Relaxed crystal structures

Ca3Al2As4 (C2/c), relaxed in PBEsol:
{"group": "C2/c", "cell": {"a": 12.9, "b": 10.059, "c": 6.552, "beta": 91.29}, "sites": [["Ca", "4e", 0, 0.0985, 0.25], ["Ca", "8f", 0.1215, 0.373, 0.9754], ["Al", "8f", 0.2042, 0.1248, 0.5887], ["As", "8f", 0.1097, 0.3302, 0.4749], ["As", "8f", 0.154, 0.0899, 0.9412]]}
